Relaxed structures from a DFT study of SiH2Cl2 adsorbed on θ-TaN(0001), with a full layer of NH in the places of the next N

They can include metastable forms and reference structures, such as a clean host or a free molecule. Learned potentials proposed many of the starting structures, and made any amorphous part.

A slab (Cl2H14N48SiTa48), relaxed in r2SCAN+rVV10 with the first 36 atoms held:
113
Lattice="10.1499 0 0 -5.0749 8.79 0 0 0 32" pbc="T T F"
Ta 0 0 5
Ta 5.075 0 5
Ta 2.537 1.465 5
Ta 7.612 1.465 5
Ta 0 2.93 5
Ta 5.075 2.93 5
Ta -2.537 4.395 5
Ta 2.537 4.395 5
Ta 0 5.86 5
Ta 5.075 5.86 5
Ta -2.537 7.325 5
Ta 2.537 7.325 5
N 3.383 0 6.44
N 8.458 0 6.44
N 0.846 1.465 6.44
N 5.921 1.465 6.44
N -1.692 2.93 6.44
N 3.383 2.93 6.44
N 0.846 4.395 6.44
N 5.921 4.395 6.44
N -1.692 5.86 6.44
N 3.383 5.86 6.44
N -4.229 7.325 6.44
N 0.846 7.325 6.44
Ta 0 0 7.88
Ta 5.075 0 7.88
Ta 2.537 1.465 7.88
Ta 7.612 1.465 7.88
Ta 0 2.93 7.88
Ta 5.075 2.93 7.88
Ta -2.537 4.395 7.88
Ta 2.537 4.395 7.88
Ta 0 5.86 7.88
Ta 5.075 5.86 7.88
Ta -2.537 7.325 7.88
Ta 2.537 7.325 7.88
N 3.383 0 9.313
N 8.458 -0.001 9.313
N 0.845 1.465 9.313
N 5.92 1.464 9.313
N -1.692 2.929 9.313
N 3.383 2.93 9.313
N 0.845 4.395 9.313
N 5.92 4.394 9.313
N -1.692 5.859 9.313
N 3.383 5.859 9.313
N -4.229 7.324 9.313
N 0.845 7.324 9.313
Ta 2.536 1.464 10.77
Ta 7.611 1.463 10.77
Ta -0.001 2.929 10.771
Ta 5.074 2.928 10.77
Ta 2.536 4.394 10.771
Ta 7.612 4.393 10.77
Ta -0.001 5.859 10.771
Ta 5.074 5.858 10.77
Ta -2.538 7.324 10.77
Ta 2.537 7.323 10.77
Ta -0.001 8.788 10.77
Ta 5.074 8.789 10.77
N 3.382 0 12.175
N 0.845 1.464 12.175
N 5.92 1.464 12.175
N 3.383 2.929 12.175
N 8.457 2.928 12.175
N 0.845 4.395 12.177
N 5.92 4.394 12.175
N -1.692 5.859 12.176
N 3.384 5.859 12.175
N -4.229 7.324 12.175
N 0.845 7.324 12.176
N 3.383 8.789 12.175
Ta 2.535 1.465 13.637
Ta 7.61 1.462 13.638
Ta -0.002 2.929 13.639
Ta 5.074 2.928 13.638
Ta 2.536 4.394 13.639
Ta 7.612 4.391 13.635
Ta -0.002 5.859 13.644
Ta 5.075 5.858 13.638
Ta -2.537 7.324 13.637
Ta 2.538 7.322 13.635
Ta -0.003 8.788 13.637
Ta 5.074 8.788 13.638
N 3.382 0.004 14.871
N 8.457 0 14.871
N 0.846 1.465 14.872
N 5.921 1.466 14.87
N 3.384 2.931 14.872
N 8.457 2.93 14.872
N 0.847 4.394 14.875
N 5.922 4.396 14.871
N -1.696 5.858 14.87
N 3.385 5.861 14.871
N -4.229 7.326 14.87
N 0.851 7.329 14.869
H 3.375 0.024 15.883
H 8.46 0.005 15.883
H 0.853 1.464 15.884
H 5.918 1.467 15.881
H 3.391 2.93 15.884
H 8.455 2.932 15.883
H 0.861 4.382 15.887
H 5.925 4.403 15.883
H -1.743 5.851 15.879
H 3.394 5.871 15.883
H -4.219 7.333 15.881
H 0.895 7.37 15.878
H -0.057 5.968 17.481
Cl -2.571 7.135 18.261
Cl 0.385 8.698 18.28
Si -0.556 6.899 18.51
H -0.315 6.425 19.883

A slab (Cl2H14N48SiTa48), relaxed in r2SCAN+rVV10 with the first 36 atoms held:
113
Lattice="10.1499 0 0 -5.0749 8.79 0 0 0 32" pbc="T T F"
Ta 0 0 5
Ta 5.075 0 5
Ta 2.537 1.465 5
Ta 7.612 1.465 5
Ta 0 2.93 5
Ta 5.075 2.93 5
Ta -2.537 4.395 5
Ta 2.537 4.395 5
Ta 0 5.86 5
Ta 5.075 5.86 5
Ta -2.537 7.325 5
Ta 2.537 7.325 5
N 3.383 0 6.44
N 8.458 0 6.44
N 0.846 1.465 6.44
N 5.921 1.465 6.44
N -1.692 2.93 6.44
N 3.383 2.93 6.44
N 0.846 4.395 6.44
N 5.921 4.395 6.44
N -1.692 5.86 6.44
N 3.383 5.86 6.44
N -4.229 7.325 6.44
N 0.846 7.325 6.44
Ta 0 0 7.88
Ta 5.075 0 7.88
Ta 2.537 1.465 7.88
Ta 7.612 1.465 7.88
Ta 0 2.93 7.88
Ta 5.075 2.93 7.88
Ta -2.537 4.395 7.88
Ta 2.537 4.395 7.88
Ta 0 5.86 7.88
Ta 5.075 5.86 7.88
Ta -2.537 7.325 7.88
Ta 2.537 7.325 7.88
N 3.383 -0.001 9.313
N 8.457 -0.001 9.313
N 0.845 1.464 9.313
N 5.92 1.464 9.313
N 3.383 2.93 9.313
N 8.458 2.929 9.313
N 0.846 4.395 9.313
N 5.921 4.394 9.312
N -1.692 5.86 9.313
N 3.383 5.859 9.313
N -4.229 7.324 9.313
N 0.845 7.325 9.313
Ta 2.536 1.464 10.77
Ta 7.611 1.463 10.77
Ta -0.001 2.928 10.769
Ta 5.074 2.929 10.77
Ta 2.536 4.394 10.771
Ta 7.612 4.393 10.77
Ta 0 5.859 10.771
Ta 5.074 5.858 10.769
Ta -2.538 7.324 10.77
Ta 2.536 7.323 10.771
Ta -0.001 8.789 10.77
Ta 5.074 8.788 10.77
N 3.382 0 12.175
N 0.845 1.463 12.174
N 5.92 1.465 12.175
N 3.382 2.93 12.177
N 8.457 2.928 12.174
N 0.845 4.394 12.176
N 5.921 4.394 12.174
N -1.692 5.859 12.175
N 3.383 5.859 12.176
N -4.229 7.324 12.174
N 0.845 7.325 12.175
N 3.382 8.788 12.175
Ta 5.072 0 13.638
Ta 2.535 1.464 13.637
Ta 7.61 1.462 13.639
Ta -0.002 2.925 13.634
Ta 5.073 2.93 13.637
Ta -2.537 4.392 13.637
Ta 2.536 4.394 13.645
Ta 0 5.859 13.639
Ta 5.076 5.857 13.634
Ta -2.537 7.323 13.639
Ta 2.534 7.322 13.639
Ta 5.073 8.786 13.637
N 3.383 0.002 14.872
N 8.459 0 14.873
N 0.844 1.464 14.868
N 5.92 1.467 14.872
N -1.691 2.93 14.871
N 3.385 2.929 14.873
N 0.84 4.393 14.87
N 5.923 4.396 14.868
N -1.691 5.86 14.873
N 3.389 5.865 14.87
N -4.229 7.325 14.871
N 0.844 7.329 14.872
H 3.382 0.014 15.884
H 8.467 0.012 15.885
H 0.851 1.475 15.879
H 5.92 1.479 15.884
H -1.683 2.936 15.883
H 3.402 2.909 15.884
H 0.801 4.364 15.879
H 5.921 4.402 15.879
H -1.696 5.864 15.885
H 3.443 5.89 15.878
H -4.227 7.327 15.883
H 0.839 7.351 15.884
H 1.765 5.736 17.52
Cl 1.429 2.976 18.267
Cl 4.326 4.649 18.26
Si 2.306 4.804 18.527
H 2.056 5.242 19.911

A slab (Cl2H14N48SiTa48), relaxed in r2SCAN+rVV10 with the first 36 atoms held:
113
Lattice="10.1499 0 0 -5.0749 8.79 0 0 0 32" pbc="T T F"
Ta 0 0 5
Ta 5.075 0 5
Ta 2.537 1.465 5
Ta 7.612 1.465 5
Ta 0 2.93 5
Ta 5.075 2.93 5
Ta -2.537 4.395 5
Ta 2.537 4.395 5
Ta 0 5.86 5
Ta 5.075 5.86 5
Ta -2.537 7.325 5
Ta 2.537 7.325 5
N 3.383 0 6.44
N 8.458 0 6.44
N 0.846 1.465 6.44
N 5.921 1.465 6.44
N -1.692 2.93 6.44
N 3.383 2.93 6.44
N 0.846 4.395 6.44
N 5.921 4.395 6.44
N -1.692 5.86 6.44
N 3.383 5.86 6.44
N -4.229 7.325 6.44
N 0.846 7.325 6.44
Ta 0 0 7.88
Ta 5.075 0 7.88
Ta 2.537 1.465 7.88
Ta 7.612 1.465 7.88
Ta 0 2.93 7.88
Ta 5.075 2.93 7.88
Ta -2.537 4.395 7.88
Ta 2.537 4.395 7.88
Ta 0 5.86 7.88
Ta 5.075 5.86 7.88
Ta -2.537 7.325 7.88
Ta 2.537 7.325 7.88
N 3.383 -0.001 9.313
N 8.458 -0.001 9.313
N 0.845 1.464 9.313
N 5.92 1.464 9.313
N -1.692 2.929 9.313
N 3.383 2.929 9.313
N 0.845 4.394 9.313
N 5.92 4.394 9.312
N -1.692 5.86 9.313
N 3.383 5.859 9.312
N -4.229 7.325 9.313
N 0.846 7.324 9.313
Ta 2.536 1.463 10.771
Ta 7.612 1.464 10.77
Ta -0.001 2.929 10.77
Ta 5.074 2.928 10.77
Ta 2.537 4.393 10.77
Ta 7.611 4.394 10.77
Ta -0.001 5.859 10.77
Ta 5.074 5.858 10.769
Ta -2.538 7.324 10.771
Ta 2.537 7.324 10.77
Ta -5.075 8.789 10.771
Ta -0.001 8.788 10.769
N 0.845 1.465 12.176
N 5.921 1.464 12.174
N 3.382 2.928 12.175
N 8.457 2.93 12.175
N 0.845 4.395 12.175
N 5.92 4.393 12.174
N -1.693 5.86 12.177
N 3.383 5.858 12.174
N 0.847 7.324 12.174
N 5.92 7.324 12.176
N -1.692 8.788 12.176
N 3.384 8.789 12.175
Ta 0 -0.001 13.639
Ta 2.535 1.462 13.639
Ta 7.613 1.463 13.638
Ta -0.002 2.93 13.638
Ta 5.073 2.925 13.637
Ta 2.536 4.392 13.639
Ta 7.61 4.394 13.637
Ta -0.001 5.86 13.636
Ta 5.074 5.855 13.634
Ta -2.539 7.324 13.645
Ta 2.539 7.322 13.637
Ta 0.001 8.787 13.634
N 3.389 0.004 14.871
N 8.459 0 14.873
N 0.845 1.468 14.873
N 5.922 1.464 14.871
N -1.692 2.932 14.872
N 3.384 2.93 14.873
N 0.845 4.397 14.872
N 5.92 4.393 14.867
N -1.69 5.858 14.873
N 3.385 5.86 14.871
N 0.849 7.327 14.867
N 5.915 7.323 14.87
H 3.439 0.027 15.881
H 8.454 0.006 15.885
H 0.839 1.49 15.884
H 5.924 1.466 15.883
H -1.693 2.942 15.884
H 3.392 2.942 15.885
H 0.845 4.41 15.884
H 5.925 4.405 15.878
H -1.667 5.835 15.884
H 3.392 5.866 15.883
H 0.846 7.331 15.878
H 5.874 7.298 15.879
H -3.267 8.559 17.536
Cl -0.75 7.348 18.23
Cl 6.425 5.817 18.294
Si -2.755 7.601 18.533
H -2.961 8.05 19.921

A slab (Cl2H14N48SiTa48), relaxed in r2SCAN+rVV10 with the first 36 atoms held:
113
Lattice="10.1499 0 0 -5.0749 8.79 0 0 0 32" pbc="T T F"
Ta 0 0 5
Ta 5.075 0 5
Ta 2.537 1.465 5
Ta 7.612 1.465 5
Ta 0 2.93 5
Ta 5.075 2.93 5
Ta -2.537 4.395 5
Ta 2.537 4.395 5
Ta 0 5.86 5
Ta 5.075 5.86 5
Ta -2.537 7.325 5
Ta 2.537 7.325 5
N 3.383 0 6.44
N 8.458 0 6.44
N 0.846 1.465 6.44
N 5.921 1.465 6.44
N -1.692 2.93 6.44
N 3.383 2.93 6.44
N 0.846 4.395 6.44
N 5.921 4.395 6.44
N -1.692 5.86 6.44
N 3.383 5.86 6.44
N -4.229 7.325 6.44
N 0.846 7.325 6.44
Ta 0 0 7.88
Ta 5.075 0 7.88
Ta 2.537 1.465 7.88
Ta 7.612 1.465 7.88
Ta 0 2.93 7.88
Ta 5.075 2.93 7.88
Ta -2.537 4.395 7.88
Ta 2.537 4.395 7.88
Ta 0 5.86 7.88
Ta 5.075 5.86 7.88
Ta -2.537 7.325 7.88
Ta 2.537 7.325 7.88
N 8.458 -0.001 9.312
N 0.844 1.465 9.313
N 5.921 1.465 9.312
N -1.691 2.93 9.312
N 3.383 2.93 9.312
N 0.846 4.395 9.314
N 5.921 4.395 9.312
N -1.691 5.86 9.313
N 3.384 5.859 9.313
N -4.229 7.325 9.314
N 0.845 7.323 9.313
N -1.693 8.788 9.313
Ta -0.001 0 10.772
Ta 2.534 1.464 10.769
Ta 7.61 1.463 10.768
Ta -0.001 2.931 10.769
Ta 5.074 2.927 10.768
Ta -2.537 4.396 10.765
Ta 2.538 4.395 10.772
Ta -0.001 5.858 10.774
Ta 5.077 5.86 10.769
Ta -2.538 7.323 10.774
Ta 2.538 7.322 10.769
Ta -0.003 8.785 10.766
N 8.455 0 12.175
N 0.84 1.469 12.174
N 5.917 1.458 12.171
N 3.385 2.927 12.175
N 8.453 2.931 12.172
N 0.844 4.401 12.184
N 5.924 4.391 12.172
N -1.688 5.865 12.177
N 3.39 5.857 12.174
N -4.223 7.326 12.184
N 0.844 7.317 12.174
N -1.697 8.784 12.174
Ta 10.147 0.002 13.643
Ta 2.525 1.463 13.631
Ta 7.606 1.469 13.637
Ta -0.012 2.943 13.643
Ta 5.082 2.926 13.637
Ta 2.541 4.394 13.643
Ta 7.608 4.387 13.617
Ta 5.093 5.856 13.643
Ta 2.542 7.313 13.631
Ta -0.011 8.771 13.626
Ta -0.005 5.852 13.662
Ta -2.541 7.317 13.662
N 3.379 0.026 14.846
N 0.871 7.334 14.846
N 8.452 0.001 14.863
N 0.843 1.468 14.864
N 5.916 1.457 14.857
N 3.388 2.925 14.863
N 8.453 2.927 14.863
N 0.859 4.387 14.873
N 5.921 4.389 14.863
N 3.388 5.859 14.864
N 5.908 7.332 14.873
N -1.638 5.95 15.141
H -2.139 5.077 15.474
H 8.431 0.003 15.875
H 3.469 0.093 15.857
H 5.888 1.406 15.87
H 0.862 1.477 15.877
H 3.399 2.908 15.875
H 8.417 2.932 15.879
H 0.841 4.409 15.887
H 5.944 4.359 15.879
H 3.385 5.88 15.877
H -4.214 7.327 15.887
H 0.882 7.447 15.857
Si -1.434 6.299 16.949
H -0.158 5.618 17.256
H -2.663 7.059 17.262
Cl -0.337 8.198 17.642
Cl -2.493 4.454 17.74

A slab (Cl2H14N48SiTa48), relaxed in rev-vdW-DF2 with the first 36 atoms held:
113
Lattice="10.1844 0 0 -5.0922 8.8199 0 0 0 32.1088" pbc="T T F"
Ta 0 0 5.017
Ta 5.092 0 5.017
Ta 2.546 1.47 5.017
Ta 7.638 1.47 5.017
Ta 0 2.94 5.017
Ta 5.092 2.94 5.017
Ta -2.546 4.41 5.017
Ta 2.546 4.41 5.017
Ta 0 5.88 5.017
Ta 5.092 5.88 5.017
Ta -2.546 7.35 5.017
Ta 2.546 7.35 5.017
N 3.394 0 6.462
N 8.487 0 6.462
N 0.849 1.47 6.462
N 5.941 1.47 6.462
N -1.698 2.94 6.462
N 3.395 2.94 6.462
N 0.849 4.41 6.462
N 5.941 4.41 6.462
N -1.698 5.88 6.462
N 3.394 5.88 6.462
N -4.243 7.35 6.462
N 0.849 7.35 6.462
Ta 0 0 7.907
Ta 5.092 0 7.907
Ta 2.546 1.47 7.907
Ta 7.638 1.47 7.907
Ta 0 2.94 7.907
Ta 5.092 2.94 7.907
Ta -2.546 4.41 7.907
Ta 2.546 4.41 7.907
Ta 0 5.88 7.907
Ta 5.092 5.88 7.907
Ta -2.546 7.35 7.907
Ta 2.546 7.35 7.907
N 3.395 0 9.345
N 8.487 0 9.345
N 0.848 1.47 9.345
N 5.941 1.47 9.345
N -1.697 2.94 9.345
N 3.395 2.94 9.345
N 0.848 4.41 9.345
N 5.941 4.41 9.345
N -1.697 5.88 9.345
N 3.395 5.88 9.345
N -4.244 7.35 9.345
N 0.848 7.349 9.345
Ta 0 -0.001 10.806
Ta 2.545 1.469 10.806
Ta 7.638 1.469 10.806
Ta -0.001 2.939 10.807
Ta 5.092 2.939 10.806
Ta 2.545 4.409 10.807
Ta 7.638 4.409 10.806
Ta -0.001 5.879 10.807
Ta 5.092 5.879 10.806
Ta -2.546 7.349 10.806
Ta 2.546 7.349 10.806
Ta -0.001 8.819 10.806
N 3.394 0 12.215
N 8.487 0 12.215
N 0.848 1.47 12.216
N 5.94 1.469 12.215
N -1.698 2.939 12.215
N 3.395 2.94 12.215
N 0.848 4.41 12.217
N 5.941 4.409 12.215
N -1.697 5.88 12.216
N 3.396 5.879 12.215
N -4.243 7.35 12.215
N 0.849 7.349 12.216
Ta 2.545 1.471 13.681
Ta 7.637 1.467 13.683
Ta -0.002 2.939 13.683
Ta 5.092 2.939 13.683
Ta 2.546 4.41 13.683
Ta 7.638 4.407 13.68
Ta -0.001 5.879 13.687
Ta 5.093 5.878 13.682
Ta -2.546 7.35 13.681
Ta 2.547 7.348 13.678
Ta -5.092 8.819 13.683
Ta -0.002 8.819 13.681
N 3.395 0.003 14.92
N 8.487 0 14.922
N 0.85 1.471 14.923
N 5.941 1.471 14.922
N -1.698 2.94 14.923
N 3.396 2.941 14.923
N 0.851 4.409 14.926
N 5.942 4.411 14.922
N -1.702 5.879 14.921
N 3.397 5.881 14.922
N -4.243 7.351 14.922
N 0.853 7.353 14.918
H 3.385 0.016 15.941
H 8.49 0.002 15.944
H 0.855 1.471 15.945
H 5.937 1.469 15.943
H 3.401 2.94 15.945
H 8.485 2.941 15.945
H 0.864 4.398 15.947
H 5.943 4.416 15.944
H -1.742 5.879 15.94
H 3.405 5.891 15.944
H -4.234 7.354 15.943
H 0.899 7.394 15.936
H -0.047 5.873 17.596
Cl -2.422 7.338 18.372
Cl 0.727 8.532 18.439
Si -0.44 6.848 18.642
H -0.275 6.334 20.022

A slab (Cl2H14N48SiTa48), relaxed in vdW-DF2 with the first 36 atoms held:
113
Lattice="10.427 0 0 -5.2135 9.03 0 0 0 32.8736" pbc="T T F"
Ta 0 0 5.137
Ta 5.214 0 5.137
Ta 2.606 1.505 5.137
Ta 7.82 1.505 5.137
Ta 0 3.01 5.137
Ta 5.214 3.01 5.137
Ta -2.606 4.515 5.137
Ta 2.606 4.515 5.137
Ta 0 6.02 5.137
Ta 5.213 6.02 5.137
Ta -2.606 7.525 5.137
Ta 2.606 7.525 5.137
N 3.475 0 6.616
N 8.689 0 6.616
N 0.869 1.505 6.616
N 6.083 1.505 6.616
N -1.738 3.01 6.616
N 3.475 3.01 6.616
N 0.869 4.515 6.616
N 6.083 4.515 6.616
N -1.738 6.02 6.616
N 3.475 6.02 6.616
N -4.345 7.525 6.616
N 0.869 7.525 6.616
Ta 0 0 8.095
Ta 5.214 0 8.095
Ta 2.606 1.505 8.095
Ta 7.82 1.505 8.095
Ta 0 3.01 8.095
Ta 5.214 3.01 8.095
Ta -2.606 4.515 8.095
Ta 2.606 4.515 8.095
Ta 0 6.02 8.095
Ta 5.213 6.02 8.095
Ta -2.606 7.525 8.095
Ta 2.606 7.525 8.095
N 3.475 0 9.566
N 8.689 -0.001 9.566
N 0.868 1.505 9.566
N 6.082 1.504 9.566
N -1.738 3.009 9.566
N 3.475 3.01 9.566
N 0.869 4.514 9.566
N 6.082 4.514 9.566
N -1.738 6.019 9.566
N 3.475 6.019 9.566
N -4.345 7.525 9.566
N 0.868 7.524 9.566
Ta 2.606 1.504 11.065
Ta 7.819 1.504 11.065
Ta -0.001 3.009 11.066
Ta 5.213 3.009 11.065
Ta 2.606 4.514 11.065
Ta 7.82 4.514 11.065
Ta -0.001 6.019 11.066
Ta 5.213 6.019 11.065
Ta -2.607 7.524 11.065
Ta 2.606 7.524 11.064
Ta -0.001 9.029 11.064
Ta 5.213 9.029 11.065
N 3.475 0 12.506
N 8.689 -0.001 12.506
N 0.868 1.504 12.507
N 6.082 1.504 12.507
N 3.475 3.01 12.507
N 8.688 3.008 12.507
N 0.868 4.515 12.508
N 6.082 4.514 12.506
N -1.738 6.019 12.507
N 3.476 6.019 12.506
N -4.345 7.524 12.506
N 0.869 7.524 12.506
Ta 2.605 1.505 14.009
Ta 7.819 1.502 14.011
Ta -0.002 3.009 14.012
Ta 5.213 3.008 14.011
Ta 2.606 4.514 14.012
Ta 7.82 4.512 14.008
Ta -0.001 6.019 14.014
Ta 5.214 6.018 14.01
Ta -2.607 7.524 14.009
Ta 2.608 7.522 14.006
Ta -0.002 9.028 14.009
Ta 5.213 9.029 14.011
N 3.475 0.003 15.257
N 8.688 -0.001 15.26
N 0.869 1.505 15.261
N 6.082 1.505 15.26
N -1.738 3.01 15.261
N 3.476 3.01 15.261
N 0.87 4.514 15.264
N 6.083 4.516 15.26
N -1.742 6.019 15.258
N 3.477 6.021 15.26
N -4.344 7.525 15.26
N 0.873 7.527 15.255
H 3.463 0.017 16.274
H 8.689 0 16.278
H 0.874 1.505 16.278
H 6.077 1.502 16.277
H 3.48 3.008 16.278
H 8.686 3.01 16.279
H 0.877 4.509 16.282
H 6.084 4.519 16.278
H -1.776 6.013 16.274
H 3.483 6.029 16.277
H -4.336 7.527 16.277
H 0.914 7.558 16.269
H -0.086 6.091 18.107
Cl -2.505 7.567 18.741
Cl 0.667 8.81 18.793
Si -0.503 7.114 19.077
H -0.358 6.686 20.475
